Relaxed surfaces of GeLi2Ni (F-43m)

Miller indices refer to the conventional cell with roughly a = 5.8 Å. A slab's termination, or an adsorbate's site, needn't be the most stable one. Unless it was free, the lattice is the bulk crystal's, which may come from another functional.

A (110) slab (5 Ge, 10 Li and 5 Ni atoms), relaxed in RPBE:
20
Lattice="4.1736 0 0 0 5.9023 0 0 0 22.4071" pbc="T T F"
Li 0 2.803 6.89
Li 2.087 4.566 6.879
Ge 0 0.131 7.125
Ni 2.087 1.309 7.321
Ge 2.087 3.009 9.02
Ni 0 4.421 9.012
Li 0 1.543 9.216
Li 2.087 5.836 9.261
Ni 2.087 1.515 11.204
Li 0 3.025 11.204
Li 2.087 4.331 11.204
Ge 0 5.865 11.204
Li 2.087 5.836 13.147
Li 0 1.543 13.192
Ge 2.087 3.009 13.387
Ni 0 4.421 13.395
Ni 2.087 1.309 15.086
Ge 0 0.131 15.282
Li 0 2.803 15.518
Li 2.087 4.566 15.528

A (110) slab with N added as an adsorbate (10 Ge, 20 Li, 1 N and 10 Ni atoms), relaxed in RPBE with the first 24 atoms held:
41
Lattice="4.1736 5.9023 0 -4.1736 5.9023 0 0 0 22.4071" pbc="T T F"
Li 0 2.803 5.64
Li -2.087 4.566 5.629
Li 2.087 4.566 5.629
Li 0 8.706 5.64
Ge 0 0.131 5.875
Ge 0 6.033 5.875
Ni -2.087 7.211 6.071
Ni 2.087 7.211 6.071
Ge -2.087 3.009 7.77
Ge 2.087 3.009 7.77
Ni 0 4.421 7.762
Ni 0 10.323 7.762
Li 0 1.543 7.966
Li -2.087 5.836 8.011
Li 2.087 5.836 8.011
Li 0 7.446 7.966
Li 0 3.025 9.954
Li -2.087 4.331 9.954
Li 2.087 4.331 9.954
Ge 0 5.865 9.954
Ni -2.087 7.417 9.954
Ni 2.087 7.417 9.954
Li 0 8.927 9.954
Ge 0 11.767 9.954
Li -2.081 5.823 11.906
Li 2.081 5.823 11.906
Li 0 1.57 11.991
Li 0 7.377 11.981
Ge -2.022 8.873 12.064
Ge 2.022 8.873 12.064
Ni 0 10.332 12.101
Ni 0 4.372 12.389
Ni -2.154 7.267 13.83
Ni 2.154 7.267 13.83
Ge 0 0.07 14.047
Li 0 8.872 14.205
Li -1.958 4.543 14.329
N 0 4.525 14.334
Li 1.958 4.543 14.329
Ge 0 6.371 14.392
Li 0 2.694 14.728

A (110) slab with N added as an adsorbate (10 Ge, 20 Li, 1 N and 10 Ni atoms), relaxed in RPBE with the first 24 atoms held:
41
Lattice="4.1736 5.9023 0 -4.1736 5.9023 0 0 0 22.4071" pbc="T T F"
Li 0 2.803 5.64
Li -2.087 4.566 5.629
Li 2.087 4.566 5.629
Li 0 8.706 5.64
Ge 0 0.131 5.875
Ge 0 6.033 5.875
Ni -2.087 7.211 6.071
Ni 2.087 7.211 6.071
Ge -2.087 3.009 7.77
Ge 2.087 3.009 7.77
Ni 0 4.421 7.762
Ni 0 10.323 7.762
Li 0 1.543 7.966
Li -2.087 5.836 8.011
Li 2.087 5.836 8.011
Li 0 7.446 7.966
Li 0 3.025 9.954
Li -2.087 4.331 9.954
Li 2.087 4.331 9.954
Ge 0 5.865 9.954
Ni -2.087 7.417 9.954
Ni 2.087 7.417 9.954
Li 0 8.927 9.954
Ge 0 11.767 9.954
Li 2.101 5.805 11.853
Ge 2.116 3.019 11.994
Li 0.031 7.435 11.992
Ni 0.016 10.326 12.04
Li 0.032 1.522 12.08
Ni 0.043 4.368 12.126
Li -2.064 5.819 12.115
Ge -2.046 3.055 12.207
Ni 1.918 7.096 13.761
Ni -1.88 7.548 13.916
Ge 3.898 5.798 14.122
Ge -0.094 5.901 14.09
Li 1.901 4.309 14.291
Li 0.311 8.964 14.325
Li -0.309 2.764 14.484
N -3.298 7.067 14.891
Li -2.122 5.802 15.745

A (110) slab (10 Ge, 20 Li and 10 Ni atoms), relaxed in RPBE with the first 24 atoms held:
40
Lattice="4.1736 5.9023 0 -4.1736 5.9023 0 0 0 22.4071" pbc="T T F"
Li 0 2.803 5.64
Li -2.087 4.566 5.629
Li 2.087 4.566 5.629
Li 0 8.706 5.64
Ge 0 0.131 5.875
Ge 0 6.033 5.875
Ni -2.087 7.211 6.071
Ni 2.087 7.211 6.071
Ge -2.087 3.009 7.77
Ge 2.087 3.009 7.77
Ni 0 4.421 7.762
Ni 0 10.323 7.762
Li 0 1.543 7.966
Li -2.087 5.836 8.011
Li 2.087 5.836 8.011
Li 0 7.446 7.966
Li 0 3.025 9.954
Li -2.087 4.331 9.954
Li 2.087 4.331 9.954
Ge 0 5.865 9.954
Ni -2.087 7.417 9.954
Ni 2.087 7.417 9.954
Li 0 8.927 9.954
Ge 0 11.767 9.954
Li -2.088 5.839 11.898
Li 2.088 5.839 11.898
Li 0 1.545 11.953
Li 0 7.441 11.954
Ge -2.088 3.008 12.138
Ge 2.088 3.008 12.138
Ni 0 4.427 12.146
Ni 0 10.325 12.147
Ni -2.086 7.208 13.839
Ni 2.086 7.208 13.839
Ge 0 0.126 14.04
Ge 0 6.027 14.045
Li 0 2.802 14.288
Li -2.088 4.561 14.263
Li 2.088 4.561 14.263
Li 0 8.706 14.287
